Relaxed structures from a DFT study of Al substituting for Co at the coincidence interface of B20 CoSi(001) with O-terminated α-quartz SiO2(0001)

They can include metastable forms and reference structures, such as a clean host or a free molecule. Learned potentials proposed many of the starting structures, and made any amorphous part.

A periodic cell (AlCo80O84Si116), relaxed in r2SCAN with the first 53 atoms held:
281
Lattice="8.7644 0 0 -4.3822 17.5288 0 0.4487 0.4788 22.386" pbc="T T T"
Si 4.961 2.106 0.055
Si 5.24 7.024 0.192
Co 1.742 8.999 0.379
Si 0.798 11.449 0.407
Si 0.875 2.585 0.453
Si -3.545 15.672 0.505
Si 0.904 15.664 0.513
Co 1.72 0.313 0.612
Co 6.08 4.742 0.554
Co 1.71 4.808 0.555
Si 0.775 6.864 0.585
Co 6.117 9.206 0.722
Co 1.696 13.531 0.729
Co 6.09 0.322 0.773
Co -2.66 13.545 0.801
Si -0.496 4.602 1.247
Si 8.269 0.207 1.279
Si -0.508 8.976 1.32
Si 3.877 13.313 1.329
Si 3.868 0.141 1.441
Co 3.057 2.437 1.383
Si 3.843 4.599 1.356
Co -1.408 6.84 1.446
Co 3.075 6.915 1.446
Si 3.875 9.056 1.356
Co -1.292 11.284 1.366
Si -0.504 13.457 1.439
Co 7.423 2.461 1.516
Co 2.893 11.208 1.535
Co -1.381 15.606 1.588
Co 3.031 15.618 1.562
Si 5.923 9.866 20.24
Si 1.779 1.91 20.289
Si 1.935 6.838 20.293
Si 1.665 12.05 20.29
Si -2.712 14.77 20.303
Si 1.408 17.558 20.334
Si 5.902 5.007 20.362
O 5.599 11.293 20.96
O 2.257 5.487 21.055
O 2.32 0.68 21.152
O 5.605 1.396 21.216
O 0.958 2.953 21.24
O -2.026 13.551 21.185
O 5.63 6.295 21.336
O 5.339 15.816 21.296
O 1.158 16.252 21.252
O 1.503 8 21.426
O 6.083 8.739 21.401
O 1.635 10.843 21.438
O 1.351 13.187 21.415
O 6.093 3.86 21.544
Si -2.283 12.115 22.076
Si 6.034 3.799 2.649
Co 0.835 1.57 2.684
Co 5.186 1.595 2.732
Si 1.703 3.803 2.685
Co 0.835 5.95 2.708
Co 5.182 5.959 2.683
Si 1.686 8.206 2.69
Si 6.038 8.18 2.728
Co 0.752 10.292 2.697
Co 5.195 10.344 2.793
Si -2.734 12.519 2.781
Si 1.659 12.571 2.799
Co 0.803 14.726 2.848
Co 5.15 14.712 2.788
Si -2.726 16.946 2.784
Si 1.682 16.94 2.81
Si -1.333 5.96 3.523
Si 3.062 5.986 3.538
Si -1.358 10.367 3.548
Si 3.045 1.594 3.556
Si 7.442 1.593 3.562
Co -0.41 3.735 3.59
Co 3.927 3.727 3.595
Co -0.448 8.107 3.618
Co 3.936 8.127 3.634
Si 3.041 10.362 3.586
Si 3.035 14.737 3.643
Co -0.464 12.492 3.684
Co 3.91 12.489 3.687
Si -1.352 14.741 3.653
Co -0.455 16.879 3.7
Co 3.938 16.887 3.676
Co 1.721 0.279 4.939
Co 6.123 0.277 4.932
Si 0.865 2.41 4.944
Si 5.253 2.423 4.916
Co 1.749 4.647 4.865
Co 6.125 4.641 4.851
Si 0.876 6.79 4.921
Si 5.251 6.778 4.914
Co 1.726 9.04 4.883
Co 6.098 9.034 4.898
Si 0.844 11.171 4.967
Si 5.241 11.184 4.996
Co -2.663 13.421 4.952
Co 1.709 13.413 4.987
Si -3.54 15.568 5.018
Si 0.849 15.563 5.052
Si -0.501 4.612 5.718
Si 3.884 4.597 5.726
Si -0.538 8.992 5.741
Si 3.84 0.235 5.82
Si 8.237 0.221 5.82
Co 3 2.453 5.817
Co 7.394 2.475 5.782
Co -1.381 6.833 5.764
Co 3.012 6.84 5.791
Si 3.864 8.985 5.767
Co 2.961 11.225 5.849
Si -0.52 13.397 5.838
Si 3.861 13.363 5.82
Co -1.389 11.245 5.868
Co -1.387 15.645 5.889
Co 2.982 15.624 5.897
Co 5.176 1.568 7.022
Co 0.743 1.554 7.103
Si 1.691 3.764 7.104
Co 0.83 5.922 7.057
Co 5.204 5.922 7.054
Si 1.689 8.133 7.133
Si 6.054 8.156 7.097
Co 0.802 10.243 7.065
Co 5.157 10.295 7.118
Si 6.087 3.758 7.152
Si -2.735 12.563 7.218
Co 0.822 14.714 7.23
Co 5.154 14.73 7.157
Si -2.75 16.947 7.216
Si 1.653 17.012 7.193
Si 1.626 12.483 7.324
Si 7.34 1.605 7.943
Co -0.415 3.792 7.941
Co 3.943 3.767 7.902
Si -1.298 6.002 7.916
Si 3.052 5.962 7.919
Co -0.455 8.104 7.94
Si 2.979 10.284 7.924
Si -1.404 14.73 7.946
Co 3.897 8.079 8.04
Si -1.251 10.428 8.037
Co 3.877 12.466 8.007
Si 3.01 14.62 7.954
Si 3.158 1.632 8.051
Co -0.541 12.621 8.056
Co -0.457 16.89 8.165
Co 3.832 16.921 8.216
Co 1.679 0.396 9.222
Co 1.723 4.674 9.247
Co 6.181 4.723 9.194
Co 6.126 9.056 9.174
Si 5.314 6.806 9.322
Si 0.834 6.812 9.416
Co 1.758 8.913 9.388
Si 5.208 11.116 9.435
Co -2.822 13.402 9.38
Co 5.567 0.873 9.516
Si 0.854 2.5 9.495
Co 0.621 11.068 9.469
Al 1.55 16.112 9.516
Co 1.838 13.273 9.559
Si -3.043 15.734 9.561
Co -0.331 14.468 9.837
Co 7.299 2.661 9.881
Si 4.055 4.692 9.911
Si -0.521 9.116 10.01
Co 2.896 11.069 9.967
Co 3.623 14.98 10.006
Co 3.094 2.548 10.097
Co -1.315 6.997 10.134
Si 4.006 9.031 10.144
Si 8.206 0.567 10.189
Si -0.485 4.755 10.157
Co 2.994 6.692 10.217
Si 3.563 0.238 10.417
Si -1.001 12.427 10.414
Si 4.04 12.885 10.618
Si 5.754 2.095 11.368
Si 1.929 5.11 11.403
Si 1.598 9.981 11.417
Si 1.77 14.453 11.393
O 4.041 8.068 11.576
O 0.244 15.011 11.843
O 3.95 17.695 11.797
O 0.24 4.951 11.879
O 4.305 2.707 11.973
O 7.153 6.794 11.998
O -1.262 12.074 12.02
O -1.077 17.166 11.96
O 0.146 9.898 12.236
O 4.292 12.623 12.239
O 6.539 1.828 12.796
O 2.57 4.493 12.762
O 2.514 9.731 12.775
Si -0.657 5.968 12.935
O 2.398 14.355 12.89
Si -0.444 16.042 12.94
Si 7.905 0.996 13.128
Si 3.639 8.617 13.079
Si -0.522 11.115 13.094
Si 3.682 3.449 13.299
Si 3.69 13.53 13.426
O 0.337 1.971 13.627
O 0.504 6.818 13.669
O 4.905 9.296 13.78
O 0.608 11.989 13.857
O 4.792 14.571 13.93
O -1.455 15.193 13.87
O 0.645 16.754 13.879
O 7.383 4.986 13.992
O 3.038 7.439 14.008
O 4.819 4.26 14.07
O -1.494 10.395 14.134
O 2.928 2.353 14.198
O 3.151 17.494 14.314
O 3.134 12.6 14.611
Si 1.454 2.039 14.806
Si 1.66 7.03 14.771
Si -2.636 14.61 14.821
Si 6.155 4.541 14.938
Si 6.055 9.633 14.852
Si 1.76 17.053 15.012
Si 1.656 12.154 15.087
O -2.356 13.125 15.429
O 1.506 0.599 15.502
O 6.547 8.255 15.54
O 1.897 5.675 15.595
O 6.548 3.185 15.709
O 1.196 8.194 15.784
O 1.893 10.731 15.774
O 2.07 15.699 15.822
O 1.103 3.182 15.885
O 5.614 0.712 15.982
O 5.832 5.731 15.979
O 5.517 10.655 15.981
O 1.077 13.258 16.123
O -2.915 15.563 16.079
Si 5.908 12.101 16.598
Si 1.464 4.545 16.668
Si 6.102 7.169 16.657
Si 1.448 9.498 16.689
Si -2.981 17.049 16.689
Si 6.011 2.08 16.767
Si 1.488 14.635 16.886
O 4.723 7.66 17.34
O 4.57 12.614 17.336
O 0.078 9.905 17.426
O 4.722 2.674 17.531
O 0.13 4.971 17.475
O 4.4 17.194 17.517
O 0.18 15.273 17.57
O -1.671 17.23 17.607
O 2.726 4.383 17.655
O -1.645 11.92 17.666
O 7.216 1.794 17.794
O 7.276 7.039 17.76
O 2.624 9.238 17.751
O 2.641 14.323 17.974
Si 3.83 8.433 18.437
Si -0.626 10.934 18.442
Si 3.802 3.557 18.528
Si -0.526 5.993 18.544
Si 3.798 13.353 18.544
Si -0.651 16.334 18.474
Si 8.187 0.757 18.57
O 0.703 1.536 19.13
O 0.355 17.419 19.12
O 4.747 9.51 19.22
O 0.476 11.833 19.221
O 4.756 4.616 19.323
O 0.658 6.793 19.279
O 4.904 14.191 19.344
O 3.225 7.38 19.48
O -1.426 10.012 19.496
O 3.057 12.264 19.508
O -1.501 15.434 19.499
O 3.051 2.621 19.573
O 7.308 5.183 19.598
O 2.913 17.568 19.716

A periodic cell (AlCo80O84Si116), relaxed in r2SCAN with the first 53 atoms held:
281
Lattice="8.7644 0 0 -4.3822 17.5288 0 0.4487 0.4788 22.386" pbc="T T T"
Si 4.961 2.106 0.055
Si 5.24 7.024 0.192
Co 1.742 8.999 0.379
Si 0.798 11.449 0.407
Si 0.875 2.585 0.453
Si -3.545 15.672 0.505
Si 0.904 15.664 0.513
Co 1.72 0.313 0.612
Co 6.08 4.742 0.554
Co 1.71 4.808 0.555
Si 0.775 6.864 0.585
Co 6.117 9.206 0.722
Co 1.696 13.531 0.729
Co 6.09 0.322 0.773
Co -2.66 13.545 0.801
Si -0.496 4.602 1.247
Si 8.269 0.207 1.279
Si -0.508 8.976 1.32
Si 3.877 13.313 1.329
Si 3.868 0.141 1.441
Co 3.057 2.437 1.383
Si 3.843 4.599 1.356
Co -1.408 6.84 1.446
Co 3.075 6.915 1.446
Si 3.875 9.056 1.356
Co -1.292 11.284 1.366
Si -0.504 13.457 1.439
Co 7.423 2.461 1.516
Co 2.893 11.208 1.535
Co -1.381 15.606 1.588
Co 3.031 15.618 1.562
Si 5.923 9.866 20.24
Si 1.779 1.91 20.289
Si 1.935 6.838 20.293
Si 1.665 12.05 20.29
Si -2.712 14.77 20.303
Si 1.408 17.558 20.334
Si 5.902 5.007 20.362
O 5.599 11.293 20.96
O 2.257 5.487 21.055
O 2.32 0.68 21.152
O 5.605 1.396 21.216
O 0.958 2.953 21.24
O -2.026 13.551 21.185
O 5.63 6.295 21.336
O 5.339 15.816 21.296
O 1.158 16.252 21.252
O 1.503 8 21.426
O 6.083 8.739 21.401
O 1.635 10.843 21.438
O 1.351 13.187 21.415
O 6.093 3.86 21.544
Si -2.283 12.115 22.076
Co 0.839 1.565 2.685
Co 5.195 1.59 2.735
Si 1.701 3.799 2.676
Si 6.036 3.795 2.652
Co 0.832 5.946 2.707
Co 5.185 5.957 2.684
Si 1.685 8.204 2.691
Si 6.038 8.177 2.727
Co 0.753 10.289 2.697
Co 5.194 10.341 2.792
Si -2.735 12.515 2.779
Si 1.66 12.567 2.794
Co 0.805 14.726 2.843
Co 5.153 14.711 2.784
Si -2.72 16.943 2.785
Si 1.688 16.941 2.814
Si -1.335 5.954 3.525
Si 3.066 5.984 3.531
Si -1.358 10.36 3.545
Si 3.057 1.584 3.554
Si 7.439 1.588 3.565
Co -0.415 3.729 3.596
Co 3.935 3.717 3.595
Co -0.451 8.106 3.614
Co 3.935 8.127 3.633
Si 3.039 10.361 3.587
Si -1.35 14.736 3.647
Si 3.042 14.734 3.635
Co -0.461 12.484 3.674
Co 3.912 12.485 3.689
Co -0.449 16.876 3.702
Co 3.946 16.887 3.678
Co 1.736 4.644 4.838
Co 1.738 0.272 4.944
Co 6.142 0.267 4.95
Si 0.862 2.372 4.922
Si 5.262 2.397 4.937
Co 6.123 4.626 4.864
Si 0.869 6.79 4.917
Si 5.255 6.775 4.906
Co 1.724 9.037 4.889
Co 6.099 9.024 4.899
Co -2.66 13.414 4.95
Si 0.851 11.169 4.97
Si 5.24 11.179 4.992
Co 1.73 13.403 4.971
Si -3.534 15.562 5.018
Si 0.867 15.567 5.033
Si -0.514 4.611 5.732
Si 3.88 4.587 5.715
Si -0.531 8.987 5.743
Si 3.862 0.212 5.843
Si 8.256 0.209 5.83
Co 3.046 2.406 5.809
Co 7.4 2.47 5.819
Co -1.374 6.825 5.767
Co 3.004 6.847 5.776
Si 3.862 8.992 5.766
Co -1.387 11.224 5.845
Si -0.513 13.368 5.815
Si 3.863 13.364 5.829
Co 2.966 11.232 5.854
Co -1.393 15.634 5.872
Co 3.001 15.622 5.879
Si 1.655 3.704 6.907
Co 5.2 5.911 7.033
Co 0.76 1.54 7.123
Co 5.201 1.519 7.088
Co 0.849 5.9 7.081
Si 6.055 8.155 7.098
Co 0.806 10.25 7.077
Co 5.162 10.299 7.114
Co 0.817 14.69 7.134
Si 6.057 3.722 7.167
Si 1.692 8.136 7.152
Si -2.728 12.548 7.206
Co 5.153 14.719 7.16
Si -2.71 16.936 7.233
Si 1.693 16.941 7.287
Si 1.646 12.495 7.354
Co 3.872 3.772 7.935
Si -1.292 5.999 7.92
Si 3.098 6.003 7.878
Co -0.463 8.089 7.941
Si 2.994 10.306 7.935
Si -1.36 14.672 7.893
Si 7.369 1.524 7.962
Co -0.377 3.774 8.045
Co 3.902 8.104 8.042
Si -1.257 10.416 8.029
Co 3.898 12.495 8.022
Co -0.539 12.571 8.035
Si 2.946 14.677 7.96
Co -0.426 16.855 8.131
Co 3.901 16.913 8.149
Si 3.201 1.632 8.171
Al 1.634 4.536 9.111
Co 1.755 0.382 9.243
Co 6.134 4.742 9.16
Co 6.128 9.062 9.177
Si 5.275 6.825 9.327
Co -2.733 13.391 9.349
Co 1.774 8.944 9.408
Si 5.227 11.126 9.45
Co 1.69 16.007 9.447
Si 0.756 6.927 9.534
Co 0.667 11.105 9.46
Co 5.398 0.823 9.589
Si 0.568 2.221 9.619
Co 1.858 13.349 9.595
Si -2.73 15.705 9.735
Co 7.09 2.629 9.844
Co 3.933 14.991 9.847
Co -0.523 14.929 9.926
Si 4.082 4.702 9.961
Si -0.524 9.13 10.013
Co 2.908 11.108 9.975
Co 2.882 6.588 10.135
Co -1.365 6.986 10.159
Si 4.002 9.044 10.171
Si 3.154 17.604 10.221
Co 2.729 2.841 10.252
Si -0.706 4.733 10.262
Si -0.831 12.608 10.38
Si -0.804 17.308 10.46
Si 4.06 12.925 10.591
Si 1.69 14.748 11.291
Si 5.626 2.042 11.417
Si 1.585 10.022 11.423
Si 2.014 4.846 11.464
O 4.108 8.174 11.622
O 3.775 17.649 11.766
O 0.237 4.845 11.856
O 4.213 2.679 12.028
O 7.144 6.693 12.021
O -1.186 12.201 11.956
O 0.188 14.944 12.031
O -1.103 17.151 12.107
O 0.111 9.963 12.21
O 4.288 12.749 12.219
O 2.578 14.722 12.67
O 6.502 1.845 12.805
O 2.467 9.756 12.793
Si -0.617 5.904 12.941
O 2.59 4.553 12.961
Si 7.866 0.989 13.11
Si 3.626 8.674 13.103
Si -0.558 11.192 13.057
Si -0.446 16.036 13.087
Si 3.674 13.736 13.34
Si 3.683 3.427 13.393
O 0.351 1.926 13.568
O 0.534 6.789 13.636
O 4.83 9.379 13.871
O 0.547 12.024 13.888
O 4.83 14.657 13.943
O 7.449 4.935 14.025
O 3.044 7.458 13.995
O 0.661 16.795 13.962
O 4.881 4.19 14.115
O -1.583 10.475 14.05
O -1.42 15.229 14.075
O 2.927 2.317 14.269
O 3.158 17.534 14.348
O 3.006 12.836 14.492
Si 1.418 2.034 14.802
Si 1.662 7.072 14.757
Si 6.048 9.682 14.865
Si -2.662 14.637 14.916
Si 6.207 4.528 14.973
Si 1.629 12.24 15.07
Si 1.792 17.075 15.075
O 1.439 0.616 15.542
O 6.569 8.292 15.517
O -2.389 13.141 15.479
O 1.875 5.761 15.657
O 1.188 8.304 15.689
O 1.06 3.237 15.818
O 6.604 3.198 15.783
O 1.976 10.831 15.758
O 2.112 15.707 15.86
O 5.866 5.763 15.955
O 5.562 10.662 16.049
O 5.657 0.722 16.061
O 1.039 13.292 16.155
O -2.991 15.563 16.182
Si 6.122 7.204 16.637
Si 1.474 9.58 16.633
Si 1.436 4.569 16.657
Si 5.893 12.123 16.65
Si -3.031 17.071 16.735
Si 6.02 2.106 16.826
Si 1.475 14.661 16.912
O 4.739 7.683 17.326
O 4.524 12.625 17.338
O 0.096 9.999 17.366
O 4.7 2.703 17.525
O 0.102 4.969 17.475
O 4.34 17.227 17.539
O 0.159 15.326 17.552
O -1.713 17.265 17.643
O 2.69 4.371 17.651
O 7.29 7.068 17.749
O 2.627 9.247 17.705
O -1.672 11.973 17.735
O 7.181 1.846 17.907
O 2.6 14.332 18.026
Si 3.826 8.445 18.417
Si -0.631 10.956 18.44
Si 3.782 3.574 18.532
Si -0.534 6.005 18.539
Si -0.671 16.363 18.48
Si 8.167 0.78 18.614
Si 3.778 13.364 18.56
O 0.706 1.543 19.133
O 0.352 17.436 19.123
O 4.736 9.512 19.227
O 0.471 11.838 19.233
O 4.743 4.628 19.328
O 0.653 6.789 19.285
O 4.901 14.194 19.344
O 3.207 7.39 19.454
O -1.43 9.999 19.471
O 3.061 12.259 19.521
O -1.5 15.44 19.503
O 3.05 2.627 19.581
O 7.296 5.195 19.588
O 2.924 17.559 19.756

A periodic cell (AlCo80O84Si116), relaxed in r2SCAN with the first 53 atoms held:
281
Lattice="8.7644 0 0 -4.3822 17.5288 0 0.4487 0.4788 22.386" pbc="T T T"
Si 4.961 2.106 0.055
Si 5.24 7.024 0.192
Co 1.742 8.999 0.379
Si 0.798 11.449 0.407
Si 0.875 2.585 0.453
Si -3.545 15.672 0.505
Si 0.904 15.664 0.513
Co 1.72 0.313 0.612
Co 6.08 4.742 0.554
Co 1.71 4.808 0.555
Si 0.775 6.864 0.585
Co 6.117 9.206 0.722
Co 1.696 13.531 0.729
Co 6.09 0.322 0.773
Co -2.66 13.545 0.801
Si -0.496 4.602 1.247
Si 8.269 0.207 1.279
Si -0.508 8.976 1.32
Si 3.877 13.313 1.329
Si 3.868 0.141 1.441
Co 3.057 2.437 1.383
Si 3.843 4.599 1.356
Co -1.408 6.84 1.446
Co 3.075 6.915 1.446
Si 3.875 9.056 1.356
Co -1.292 11.284 1.366
Si -0.504 13.457 1.439
Co 7.423 2.461 1.516
Co 2.893 11.208 1.535
Co -1.381 15.606 1.588
Co 3.031 15.618 1.562
Si 5.923 9.866 20.24
Si 1.779 1.91 20.289
Si 1.935 6.838 20.293
Si 1.665 12.05 20.29
Si -2.712 14.77 20.303
Si 1.408 17.558 20.334
Si 5.902 5.007 20.362
O 5.599 11.293 20.96
O 2.257 5.487 21.055
O 2.32 0.68 21.152
O 5.605 1.396 21.216
O 0.958 2.953 21.24
O -2.026 13.551 21.185
O 5.63 6.295 21.336
O 5.339 15.816 21.296
O 1.158 16.252 21.252
O 1.503 8 21.426
O 6.083 8.739 21.401
O 1.635 10.843 21.438
O 1.351 13.187 21.415
O 6.093 3.86 21.544
Si -2.283 12.115 22.076
Co 0.835 1.564 2.688
Co 5.191 1.591 2.735
Si 1.704 3.796 2.693
Si 6.037 3.793 2.656
Co 0.836 5.938 2.714
Co 5.184 5.948 2.69
Si 1.688 8.192 2.698
Si 6.038 8.166 2.733
Co 0.756 10.278 2.697
Co 5.198 10.331 2.795
Si -2.736 12.506 2.778
Si 1.66 12.558 2.793
Co 0.805 14.72 2.839
Co 5.15 14.706 2.782
Si -2.726 16.942 2.784
Si 1.686 16.938 2.809
Si -1.333 5.942 3.531
Si 3.063 5.968 3.545
Si -1.356 10.343 3.545
Si 3.051 1.584 3.558
Si 7.443 1.589 3.572
Co -0.41 3.72 3.602
Co 3.934 3.713 3.603
Co -0.446 8.084 3.625
Co 3.94 8.107 3.643
Si 3.044 10.343 3.588
Si -1.353 14.723 3.64
Si 3.039 14.726 3.634
Co -0.459 12.468 3.671
Co 3.914 12.469 3.69
Co -0.453 16.868 3.691
Co 3.94 16.882 3.682
Co 1.727 0.268 4.937
Co 6.137 0.258 4.935
Si 5.271 2.405 4.932
Co 1.75 4.621 4.881
Co 6.133 4.621 4.874
Si 0.871 6.762 4.938
Si 5.251 6.751 4.938
Co 1.735 9.017 4.896
Co 6.105 9.005 4.908
Co -2.663 13.4 4.944
Si 0.868 2.39 4.955
Si 0.858 11.149 4.971
Si 5.238 11.152 5.002
Co 1.733 13.389 4.97
Si -3.543 15.552 5.011
Si 0.866 15.556 5.025
Si 3.895 4.566 5.741
Si -0.528 8.965 5.744
Si 3.855 0.2 5.816
Si 8.227 0.215 5.845
Co 3.009 2.421 5.821
Co 7.411 2.462 5.828
Si -0.5 4.572 5.75
Co -1.386 6.789 5.79
Co 3.017 6.802 5.799
Si 3.88 8.963 5.779
Co -1.385 11.202 5.842
Si 3.862 13.343 5.824
Si -0.508 13.35 5.802
Co -1.398 15.617 5.846
Co 2.973 11.2 5.858
Co 2.995 15.61 5.879
Co 5.213 1.521 7.018
Co 0.775 1.53 7.12
Si 1.686 3.725 7.112
Co 0.813 5.868 7.084
Co 5.23 5.862 7.102
Si 1.715 8.113 7.137
Si 6.069 8.114 7.148
Co 0.828 10.225 7.076
Co 5.212 10.258 7.139
Co 0.826 14.671 7.122
Si 6.113 3.702 7.233
Si -2.721 12.524 7.193
Co 5.146 14.699 7.152
Si -2.731 16.904 7.209
Si 1.677 16.957 7.274
Si 1.665 12.47 7.359
Si -1.365 14.647 7.848
Co 3.96 3.718 7.914
Si 3.053 5.905 7.901
Si 7.426 5.922 7.943
Co -0.464 8.069 7.897
Si 3.026 10.26 7.943
Si 3.203 1.552 8.021
Co 3.941 8.046 8.003
Si -1.257 10.403 8.011
Co 3.921 12.468 8.008
Co -0.528 12.554 8.023
Si 2.952 14.654 7.952
Si 7.374 1.586 8.092
Co -0.417 3.66 8.105
Co -0.452 16.818 8.122
Co 3.87 16.929 8.121
Co 1.758 0.316 9.214
Co 1.727 4.607 9.282
Co 6.181 9.049 9.345
Co -2.72 13.354 9.333
Co 5.551 0.904 9.444
Si 1.088 2.418 9.358
Co 6.188 4.558 9.402
Si 5.273 6.742 9.437
Si 0.871 6.808 9.354
Co 1.864 8.873 9.428
Co 1.63 15.942 9.398
Co 0.718 11.085 9.458
Si 5.238 11.098 9.457
Co 1.924 13.339 9.611
Si -2.642 15.659 9.728
Co -0.486 14.726 9.844
Co 3.974 15.034 9.816
Si 4.025 4.659 9.916
Si -0.37 9.095 9.862
Co -1.307 6.95 10.033
Co 2.975 11.078 9.972
Co 3.231 2.445 10.062
Si -0.445 4.852 10.129
Co 3.018 6.694 10.081
Si 4.007 8.909 10.216
Si 3.064 17.412 10.211
Si -0.803 12.537 10.364
Si -0.717 17.58 10.386
Si 4.094 12.93 10.543
Si 5.789 2.605 10.941
Si 1.693 14.79 11.267
Si 1.954 5.272 11.406
Si 1.599 10.027 11.377
O 8.184 0.29 11.626
Al 6.408 8.64 11.731
O 4.341 2.751 11.908
O 0.181 5.128 11.891
O -1.161 12.091 11.953
O -0.953 17.161 11.979
O 4.63 8.587 12.052
O 0.256 14.882 12.118
O 6.831 2.419 12.239
O 7.188 7.139 12.22
O 4.357 12.8 12.18
O 0.162 9.833 12.262
O 2.74 14.881 12.549
O 2.507 4.487 12.72
O 2.494 9.842 12.766
Si 7.744 1.238 12.878
Si -0.704 6.03 13.004
Si -0.717 10.969 13
Si -0.604 15.954 12.995
Si 3.62 3.41 13.212
Si 3.572 8.804 13.299
Si 3.496 13.631 13.258
O -2.021 9.93 13.365
O 0.244 1.918 13.626
O -1.871 15.113 13.562
O 7.156 4.995 13.811
O 2.909 7.431 13.831
O 0.373 6.745 13.938
O 2.368 12.646 13.862
O 2.58 17.809 13.923
O 2.833 2.267 14.033
O 4.665 4.204 14.14
O 0.207 16.597 14.231
O -0.039 11.607 14.312
O 4.495 14.163 14.383
O 4.415 9.442 14.509
Si 1.37 2.237 14.744
Si 1.634 7.207 14.819
Si 5.958 9.692 14.847
Si -2.83 14.742 14.812
Si 6.04 4.565 14.896
Si 1.315 12.245 14.998
Si 1.525 17.177 14.967
O 1.144 3.674 15.457
O 6.573 8.377 15.546
O 1.263 8.61 15.513
O -3.096 16.084 15.615
O 6.537 3.271 15.713
O 6.081 11.032 15.679
O -2.194 13.609 15.787
O 2.149 15.928 15.796
O 1.363 1.138 15.902
O 5.801 5.838 15.866
O 1.969 6.113 15.935
O 1.971 11.107 15.933
O 0.969 13.536 15.891
O 5.487 0.832 15.985
Si 1.498 4.724 16.631
Si 6.12 7.223 16.627
Si 1.515 9.732 16.639
Si 6.094 12.331 16.649
Si -3.016 17.264 16.683
Si 6.014 2.144 16.77
Si 1.551 14.776 16.775
O 4.764 7.72 17.338
O 4.639 12.511 17.327
O 0.107 9.984 17.387
O 0.14 4.947 17.48
O -1.649 17.156 17.515
O 4.784 2.743 17.6
O 2.722 4.324 17.588
O 0.304 15.345 17.61
O 4.421 17.152 17.599
O 7.254 1.783 17.728
O 7.314 7.033 17.691
O 2.662 9.288 17.667
O -1.579 12.031 17.788
O 2.732 14.27 17.756
Si 3.823 8.465 18.418
Si 3.792 3.586 18.545
Si -0.523 5.985 18.529
Si -0.611 10.94 18.465
Si 3.827 13.328 18.48
Si -0.637 16.343 18.468
Si 8.187 0.764 18.574
O 0.699 1.555 19.129
O 0.313 17.459 19.149
O 4.725 9.527 19.233
O 0.481 11.814 19.25
O 4.71 4.669 19.35
O 0.644 6.784 19.287
O 4.915 14.18 19.308
O 3.184 7.402 19.426
O -1.442 9.976 19.452
O 3.032 12.298 19.464
O -1.507 15.429 19.471
O 3.042 2.636 19.574
O 7.282 5.182 19.557
O 2.9 17.585 19.708
